Relaxed surfaces of PbSeO3 (P21/m)

Miller indices refer to the conventional cell with roughly a = 4.5 Å, b = 5.5 Å, c = 6.6 Å, beta = 106.4°. A slab's termination, or an adsorbate's site, needn't be the most stable one. Unless it was free, the lattice is the bulk crystal's, which may come from another functional.

A (001) slab (18 O, 6 Pb and 6 Se atoms), relaxed in r2SCAN+rVV10:
30
Lattice="4.5321 0 0 0 5.4852 0 0 0 31.6269" pbc="T T F"
O 1.722 1.371 7.445
Se 0.052 1.371 7.451
Pb 2.207 4.114 8.395
O 4.268 0.065 8.541
O 4.268 2.677 8.541
O 2.147 2.83 10.555
O 2.147 5.397 10.555
Pb 4.209 1.371 10.731
Se 1.931 4.114 11.676
O 0.263 4.114 11.899
O 3.401 1.371 13.479
Se 1.728 1.371 13.688
Pb 4.008 4.114 14.58
O 1.504 0.069 14.78
O 1.504 2.673 14.78
O 3.949 2.812 16.847
O 3.949 5.416 16.847
Pb 1.445 1.371 17.047
Se 3.726 4.114 17.939
O 2.053 4.114 18.148
O 0.659 1.371 19.728
Se 3.522 1.371 19.951
Pb 1.244 4.114 20.895
O 3.307 0.088 21.071
O 3.307 2.655 21.071
O 1.186 2.808 23.086
O 1.186 5.42 23.086
Pb 3.247 1.371 23.232
Se 0.87 4.114 24.175
O 3.732 4.114 24.182
